Relaxed structures: Pnma YScO3(100) on Pnma CaTiO3(001)

1 cell of YScO3(100) on 1 of CaTiO3(001), with [001] along [100]; the film is strained by +0.5% and −3.4% in the plane and +1.2% along its normal. The learned potential PET-MAD placed the film on the substrate, for up to three pairs of terminations. DFT then relaxed up to 6 Å on each side of the interface, with the rest of the substrate held and the rest of the film rigid, and the same atoms of each slab alone.

The interface (14 Ca, 84 O, 14 Sc, 14 Ti and 14 Y atoms), relaxed in r2SCAN+rVV10:
140
Lattice="5.4441 0 0 0 7.62 0 0 0 51.2" pbc="T T F"
O 1.772 0.066 6.665
O 1.772 3.748 6.665
O 5.259 5.718 7.139
Ca 2.885 5.718 7.364
Ca 2.925 1.909 7.575
O 5.277 1.907 7.603
Ti 0.283 3.86 7.592
Ti 0.284 7.574 7.591
O 3.809 4.017 8.672
O 3.809 7.417 8.673
O 1.05 4.062 9.22
O 1.051 7.368 9.218
O 2.573 1.905 9.85
Ti 2.793 0.005 10.226
Ti 2.794 3.811 10.227
Ca 5.234 5.717 10.243
Ca 0.244 1.906 10.301
O 2.837 5.715 10.641
O 4.298 0.312 11.375
O 4.297 3.498 11.375
O 1.579 0.304 11.812
O 1.579 3.506 11.812
O 0.099 5.715 12.526
Ti 0 0 12.934
Ca 2.947 1.905 12.89
Ti 0 3.81 12.934
Ca 2.497 5.715 12.978
O 5.345 1.905 13.342
O 3.865 4.114 14.056
O 3.865 7.316 14.056
O 1.143 4.114 14.493
O 1.143 7.316 14.493
O 2.623 1.905 15.207
Ti 2.722 0 15.615
Ti 2.722 3.81 15.615
Ca 5.219 5.715 15.571
Ca 0.225 1.905 15.659
O 2.821 5.715 16.023
O 4.302 0.304 16.737
O 4.302 3.506 16.737
O 1.579 0.304 17.174
O 1.579 3.506 17.174
O 0.099 5.715 17.888
Ti 0 0 18.296
Ca 2.947 1.905 18.252
Ti 0 3.81 18.296
Ca 2.497 5.715 18.34
O 5.345 1.905 18.704
O 3.823 4.022 19.371
O 3.822 7.408 19.371
O 1.135 4.13 19.848
O 1.133 7.3 19.849
O 2.501 1.905 20.762
Ca 0.164 1.903 20.99
Ti 2.737 3.858 20.958
Ti 2.738 7.569 20.959
Ca 5.358 5.713 21.089
O 3.005 5.715 21.268
O 4.294 0.333 22.076
O 4.296 3.476 22.075
O 1.556 3.92 22.542
O 1.554 7.509 22.542
Ca 2.756 1.903 23.345
O 5.033 5.714 23.454
Ti 5.388 3.816 23.685
Ti 5.388 7.607 23.685
O 0.46 1.904 23.843
Ca 2.651 5.713 23.753
O 3.862 0.443 24.743
O 3.861 3.364 24.742
O 0.933 4.197 25.336
O 0.933 7.231 25.336
Y 5.333 1.903 26.098
O 3.371 5.713 26.104
Sc 2.696 3.839 26.423
Sc 2.696 7.588 26.423
O 2.018 1.903 26.71
Y 0.013 5.713 26.795
O 4.365 0.48 27.555
O 4.365 3.326 27.554
O 1.649 4.297 28.197
O 1.649 7.128 28.197
Y 2.772 1.903 28.908
O 4.691 5.713 28.959
Sc 5.404 3.81 29.314
Sc 5.404 7.616 29.314
O 0.676 1.903 29.626
Y 2.603 5.713 29.677
O 3.698 0.484 30.4
O 3.698 3.321 30.401
O 0.978 4.292 31.093
O 0.978 7.133 31.093
Y 5.335 1.903 31.805
O 3.401 5.713 31.848
Sc 2.689 3.807 32.187
Sc 2.69 7.619 32.187
O 1.977 1.903 32.526
Y 0.043 5.713 32.569
O 4.399 0.484 33.281
O 4.4 3.322 33.282
O 1.68 4.29 33.986
O 1.677 7.133 33.984
Y 2.764 1.904 34.697
O 4.699 5.713 34.739
Sc 5.411 3.808 35.078
Sc 5.411 7.618 35.079
O 0.679 1.903 35.419
Y 2.613 5.713 35.46
O 3.7 0.484 36.173
O 3.7 3.322 36.173
O 0.978 4.292 36.877
O 0.978 7.133 36.877
Y 5.335 1.903 37.589
O 3.401 5.713 37.631
Sc 2.689 3.807 37.97
Sc 2.69 7.619 37.97
O 1.977 1.903 38.31
Y 0.043 5.713 38.352
O 4.399 0.484 39.065
O 4.4 3.322 39.065
O 1.666 4.3 39.728
O 1.665 7.124 39.727
Y 2.781 1.904 40.448
O 4.723 5.714 40.592
Sc 0.005 0.015 40.859
Sc 0.004 3.791 40.859
O 0.712 1.904 41.23
Y 2.566 5.713 41.254
O 3.706 0.47 41.902
O 3.705 3.337 41.902
O 1.095 4.3 42.582
O 1.094 7.126 42.582
Y 0.053 1.905 43.498
O 3.201 5.715 43.517
Sc 2.864 0.122 43.674
Sc 2.866 3.686 43.675
Y 5.328 5.714 43.888
O 2.078 1.905 44.176
O 4.667 0.148 44.551
O 4.667 3.659 44.553

The strained slab of Pnma YScO3(100) alone (42 O, 14 Sc and 14 Y atoms), relaxed in r2SCAN+rVV10:
70
Lattice="5.4441 0 0 0 7.62 0 0 0 32" pbc="T T F"
O 0.723 3.96 6.529
O 0.723 7.466 6.528
O 3.312 5.712 6.904
Y 0.06 1.903 7.179
Sc 2.523 3.933 7.401
Sc 2.523 7.492 7.4
O 2.197 1.903 7.543
Y 5.334 5.713 7.59
O 4.291 0.486 8.49
O 4.29 3.318 8.491
O 1.678 4.277 9.175
O 1.676 7.146 9.174
Y 2.815 1.902 9.817
O 4.67 5.712 9.852
Sc 5.379 3.824 10.22
Sc 5.379 7.6 10.22
O 0.66 1.902 10.473
Y 2.601 5.713 10.635
O 3.713 0.488 11.344
O 3.714 3.314 11.345
O 0.979 4.291 12.015
O 0.979 7.133 12.015
Y 5.336 1.902 12.727
O 3.402 5.712 12.77
Sc 2.69 3.806 13.109
Sc 2.691 7.618 13.109
O 1.978 1.902 13.448
Y 0.044 5.712 13.491
O 4.4 0.483 14.203
O 4.401 3.321 14.204
O 1.681 4.289 14.908
O 1.678 7.132 14.906
Y 2.765 1.903 15.619
O 4.7 5.712 15.662
Sc 5.412 3.807 16
Sc 5.412 7.617 16.001
O 0.68 1.902 16.341
Y 2.614 5.712 16.382
O 3.701 0.483 17.095
O 3.701 3.321 17.096
O 0.979 4.291 17.799
O 0.979 7.133 17.799
Y 5.336 1.902 18.511
O 3.402 5.712 18.553
Sc 2.69 3.806 18.892
Sc 2.691 7.618 18.892
O 1.978 1.902 19.232
Y 0.044 5.712 19.274
O 4.4 0.483 19.987
O 4.401 3.321 19.987
O 1.665 7.123 20.649
O 1.667 4.299 20.65
Y 2.783 1.903 21.37
O 4.724 5.713 21.514
Sc 0.006 0.014 21.781
Sc 0.005 3.79 21.781
O 0.713 1.903 22.152
Y 2.567 5.712 22.176
O 3.707 0.469 22.824
O 3.706 3.336 22.824
O 1.096 4.299 23.504
O 1.095 7.125 23.503
Y 0.054 1.904 24.42
O 3.202 5.714 24.439
Sc 2.865 0.121 24.596
Sc 2.867 3.685 24.597
Y 5.329 5.713 24.81
O 2.079 1.904 25.098
O 4.668 0.147 25.473
O 4.668 3.658 25.475
